Relaxed crystal structures

SnMoO4 (I41/a), relaxed in r2SCAN:
{"group": "I4_1/a", "origin": 2, "cell": {"a": 5.379, "c": 11.774}, "sites": [["Sn", "4b", 0, 0.25, 0.625], ["Mo", "4a", 0, 0.25, 0.125], ["O", "16f", 0.2365, 0.1058, 0.0421]]}

Hg2Mo2O7 (P-1), relaxed in PBEsol:
{"group": "P-1", "cell": {"a": 5.594, "b": 6.46, "c": 5.879, "alpha": 94.31, "beta": 78.98, "gamma": 75.24}, "sites": [["Hg", "2i", 0.2945, 0.4726, 0.1101], ["Mo", "2i", -0.1093, 0.131, 0.3147], ["O", "1a", 0, 0, 0], ["O", "2i", -0.0355, 0.3771, 0.2462], ["O", "2i", 0.5707, 0.1806, 0.3546], ["O", "2i", 0.0595, 0.8354, 0.3729]]}

Hg2Mo2O7 (P-1), relaxed in r2SCAN:
{"group": "P-1", "cell": {"a": 4.154, "b": 7.489, "c": 5.845, "alpha": 106.4, "beta": 88.85, "gamma": 85.64}, "sites": [["Hg", "2i", 0.3027, 0.4433, 0.1281], ["Mo", "2i", -0.1085, 0.1123, 0.3274], ["O", "1a", 0, 0, 0], ["O", "2i", -0.0562, 0.3462, 0.3097], ["O", "2i", 0.4785, 0.1118, 0.3226], ["O", "2i", 0.0312, 0.8492, 0.3493]]}

MoO2Cl2 (Cmc21), relaxed in r2SCAN:
{"group": "Cmc2_1", "cell": {"a": 14.29, "b": 5.505, "c": 5.548}, "sites": [["Mo", "4a", 0, 0.255, 0], ["O", "4a", 0, 0.5171, 0.1695], ["O", "4a", 0, 0.0328, 0.2176], ["Cl", "8b", 0.1561, 0.2441, 0.905]]}

MoO2Br2 (Cm), relaxed in r2SCAN:
{"group": "Cm", "cell": {"a": 8.416, "b": 9.888, "c": 3.768, "beta": 114.78}, "sites": [["Mo", "2a", 0, 0, 0], ["O", "2a", -0.0431, 0, 0.4268], ["O", "2a", 0.2174, 0, 0.186], ["Br", "4b", 0.8965, 0.2325, 0.8419]]}

Mo2O5Cl2 (Cmc21), relaxed in r2SCAN:
{"group": "Cmc2_1", "cell": {"a": 21.62, "b": 5.509, "c": 5.548}, "sites": [["Mo", "8b", 0.0846, 0.2562, 0], ["O", "8b", 0.084, 0.5239, 0.1616], ["O", "8b", 0.0846, 0.0415, 0.2253], ["O", "4a", 0, 0.2428, 0.9155], ["Cl", "8b", 0.1878, 0.2439, 0.9068]]}

MoO2Cl2 (Cc), relaxed in r2SCAN:
{"group": "Cc", "cell": {"a": 14.833, "b": 3.952, "c": 7.758, "beta": 104.9}, "sites": [["Mo", "4a", 0, 0.0651, 0], ["O", "4a", 0, 0.4967, 0.9785], ["O", "4a", 0, 0.0103, 0.2208], ["Cl", "4a", 0.1559, 0.9712, 0.0305], ["Cl", "4a", 0.8441, 0.9711, 0.8772]]}

MoO2Cl2 (C2/m), relaxed in r2SCAN:
{"group": "C2/m", "cell": {"a": 11.069, "b": 11.069, "c": 7.693, "beta": 110.54}, "sites": [["Mo", "4i", 0.2776, 0, 0.0002], ["Mo", "4g", 0, 0.2224, 0], ["O", "8j", 0.3746, 0.1216, 0.0005], ["O", "8j", 0.1215, 0.1256, -0.0004], ["Cl", "4i", 0.3065, 0, 0.3103], ["Cl", "4i", 0.1563, 0, 0.6896], ["Cl", "8j", 0.0763, 0.2685, 0.3104]]}

MoO2Cl2 (R32), relaxed in r2SCAN:
{"group": "R32", "cell": {"a": 7.573, "c": 22.859}, "sites": [["Mo", "9d", 0.4599, 0, 0], ["O", "18f", 0.423, 0.2072, 0], ["Cl", "18f", 0.5275, -0.0003, 0.0977]]}
